Relaxed structures: Fm-3m Ag(100) on Cmcm InBr(010)

5 cells of Ag(100) on 2 of InBr(010), with [031] along [10-1]; the film is strained by −0.5% and −1.4% in the plane and +1.3% along its normal. The learned potential PET-MAD placed the film on the substrate, for up to three pairs of terminations. DFT then relaxed up to 6 Å on each side of the interface, with the rest of the substrate held and the rest of the film rigid, and the same atoms of each slab alone.

The interface (Ag30Br16In16), relaxed in r2SCAN+rVV10:
62
Lattice="4.4992 4.5398 0 -4.4992 4.5398 0 0 0 48" pbc="T T F"
In 0.002 3.402 6.629
In 0.002 7.942 6.629
Br -2.25 5.682 7.218
Br 2.249 5.682 7.218
Br 0 3.412 9.62
Br 0 7.952 9.62
In -2.249 5.678 10.201
In 2.25 5.678 10.201
In -2.25 3.405 12.773
In 2.25 3.405 12.773
Br 0 1.135 13.366
Br 0 5.675 13.366
Br -2.25 3.405 15.758
Br 2.25 3.405 15.758
In 0 1.135 16.352
In 0 5.675 16.352
In 0 3.405 18.88
In 0 7.945 18.88
Br -2.25 5.675 19.474
Br 2.25 5.675 19.474
Br 0 3.405 21.866
Br 0 7.945 21.866
In -2.25 5.675 22.459
In 2.25 5.675 22.459
In -2.282 3.398 24.987
In 2.286 3.405 24.962
Br 0.016 1.273 25.561
Br -0.022 5.527 25.572
Br 2.42 3.432 27.901
Br -2.442 3.375 27.997
In -0.013 1.108 28.544
In -0.074 5.667 28.564
Ag 0.156 2.236 31.11
Ag -2.554 3.155 31.062
Ag 3.731 4.069 31.085
Ag 1.041 4.956 31.102
Ag -1.64 5.884 31.092
Ag 1.946 3.15 33.125
Ag -0.757 4.051 33.134
Ag -3.444 4.958 33.134
Ag 2.836 5.88 33.136
Ag 0.154 6.798 33.136
Ag 0.149 2.238 35.208
Ag -2.552 3.153 35.225
Ag 3.743 4.061 35.209
Ag 1.044 4.965 35.209
Ag -1.649 5.878 35.206
Ag 1.947 3.151 37.284
Ag -0.753 4.059 37.284
Ag -3.452 4.967 37.284
Ag 2.847 5.875 37.284
Ag 0.147 6.783 37.284
Ag 0.145 2.242 39.361
Ag -2.555 3.15 39.361
Ag 3.744 4.058 39.361
Ag 1.044 4.966 39.361
Ag -1.655 5.874 39.361
Ag 1.944 3.151 41.398
Ag -0.756 4.059 41.398
Ag -3.455 4.967 41.398
Ag 2.844 5.875 41.398
Ag 0.144 6.783 41.398

The strained slab of Fm-3m Ag(100) alone (Ag30), relaxed in r2SCAN+rVV10:
30
Lattice="4.4992 4.5398 0 -4.4992 4.5398 0 0 0 24" pbc="T T F"
Ag 0.145 2.244 6.851
Ag -2.555 3.152 6.851
Ag 3.744 4.06 6.851
Ag 1.044 4.968 6.851
Ag -1.655 5.876 6.851
Ag 1.945 3.151 8.889
Ag -0.755 4.059 8.889
Ag -3.454 4.967 8.889
Ag 2.845 5.875 8.889
Ag 0.145 6.783 8.889
Ag 0.146 2.243 10.965
Ag -2.553 3.151 10.965
Ag 3.745 4.059 10.965
Ag 1.046 4.967 10.965
Ag -1.654 5.875 10.965
Ag 1.947 3.151 13.035
Ag -0.753 4.059 13.035
Ag -3.452 4.967 13.035
Ag 2.847 5.875 13.035
Ag 0.147 6.783 13.035
Ag 0.145 2.242 15.112
Ag -2.555 3.15 15.112
Ag 3.744 4.058 15.112
Ag 1.044 4.966 15.112
Ag -1.655 5.874 15.112
Ag 1.944 3.151 17.149
Ag -0.756 4.059 17.149
Ag -3.455 4.967 17.149
Ag 2.844 5.875 17.149
Ag 0.144 6.783 17.149
